Relaxed point defects in HfMgAs2 (I41/amd)

Each is one defect in a periodic cell, named by the atoms that it adds and removes. Nearby atoms may have rearranged, and its site needn't be the most stable one. Unless it was free, the lattice is the bulk crystal's, which may come from another functional.

One interstitial H atom (As16HHf8Mg8), relaxed in r2SCAN with the lattice free:
33
Lattice="5.4542 5.4449 -0.0314 0 5.3809 11.0178 0 -21.6515 -21.9727" pbc="T T T"
Mg 2.728 -16.261 -19.256
As 0.003 -18.949 -16.547
As 2.728 -16.232 -16.491
As 2.728 -13.496 -13.813
As 5.451 -10.786 -13.732
Mg 2.728 -13.421 -11.095
As 2.728 -10.782 -11.052
As 0.021 -13.582 -10.957
Hf 0.074 -10.886 -11.03
Hf 5.381 -10.886 -11.03
Mg 2.728 -8.128 -10.937
As 5.438 -5.407 -8.353
Hf 0.004 -13.568 -8.236
As 2.728 -8.166 -8.203
Mg 2.728 -5.48 -8.102
As 5.453 -2.679 -5.592
Mg 0.001 -10.847 -5.491
Hf 2.728 -8.125 -5.493
As 2.728 -5.399 -5.437
Hf 2.728 -5.379 -2.771
Mg 5.446 -2.684 -2.791
As 2.728 -2.638 -2.769
As 0.004 -5.405 -2.714
As 2.728 -0.041 -0.093
As 5.435 2.688 -0.002
H 2.728 1.088 1.015
As 0.018 -0.026 2.665
Hf 5.452 2.703 2.719
As 2.728 2.662 2.768
Mg 0 -0.022 5.495
Hf 2.728 2.7 5.516
Hf 2.728 5.465 8.134
Mg 0.01 2.697 8.227
